Computed properties of Cd3Zn2Se2S2Te (Imm2)

Cd3Zn2Se2S2Te was built from Cd3Zn2Se4Te (Imm2; itself a constructed crystal) by replacing 50% of the Se by S in an ordered pattern.

Structure relaxed by HSE06 in our DFT code. Also run on that structure: r2SCAN+SOC (our DFT code). Relaxed separately: r2SCAN (our DFT code) and the machine-learned potential SevenNet-l3i5.

Computing times, on virtual CPUs of a shared AMD EPYC server
Method | k-points | One run
HSE06 (our DFT code) | 4×4×4 | 67 s on 4 CPUs
r2SCAN (our DFT code) | 6×6×6 | 2.4 min on 1 CPU
r2SCAN+SOC (our DFT code) | 6×6×6 | 2 min on 4 CPUs
PBEsol0 (our DFT code) | 4×4×4 | 69 s on 4 CPUs
SevenNet-l3i5 | n/a | under 1 s on 1 CPU
One run is the wall time to compute the 10-atom cell from scratch, at fixed geometry with those k-points, plus any analysis of its bands, orbitals and charges, which differs between methods. Semilocal runs correct the energies, forces and stresses of HSE06 (our DFT code) and PBEsol0 (our DFT code) for a coarse k-mesh, and a single run's time leaves them out.

The formation energy's elemental references include the S8 molecule. The HSE06 k-mesh is coarse, which can put its gap about 0.05 eV off.

{"space_group": "Imm2 (No. 44)", "abc_angstrom": [4.194, 21.112, 5.905], "angles": [90, 90, 90], "sites": [["Zn", "4d", 0, 0.1997, 0.0186], ["S", "4d", 0, 0.1083, 0.7919], ["Se", "4d", 0, 0.2917, 0.7515], ["Cd", "2a", 0, 0, 0.9902], ["Cd", "4d", 0, 0.3866, 0.0442], ["Te", "2b", 0.5, 0, 0.2978]]}

Zn has 1 S at 2.35 and 3 Se at 2.50 to 2.51 Å.

At 0 K, HSE06 finds no imaginary vibration at the zone centre.

Property | Method and value
Band gap (eV) | HSE06 gives 1.37, r2SCAN gives 0.94, r2SCAN+SOC gives 0.90
Formation energy (eV/atom) | HSE06 gives −0.759, r2SCAN gives −0.758, SevenNet-l3i5 gives −0.619
Volume per atom (Å³) | HSE06 gives 26.14, r2SCAN gives 25.88, SevenNet-l3i5 gives 26.83
Bulk modulus (GPa) | SevenNet-l3i5 gives 51
Harmonic-mean electron mass (m_e) | r2SCAN gives 0.121
Harmonic-mean hole mass (m_e) | r2SCAN gives 0.55
Shear modulus (GPa) | SevenNet-l3i5 gives 17

In HSE06 the gap is nearly direct. Local-orbital optB88-vdW in the program CP2K disagrees on the band gap, giving 0.27 eV. The hybrid PBEsol0 in our DFT code disagrees on the band gap, giving 1.99 eV.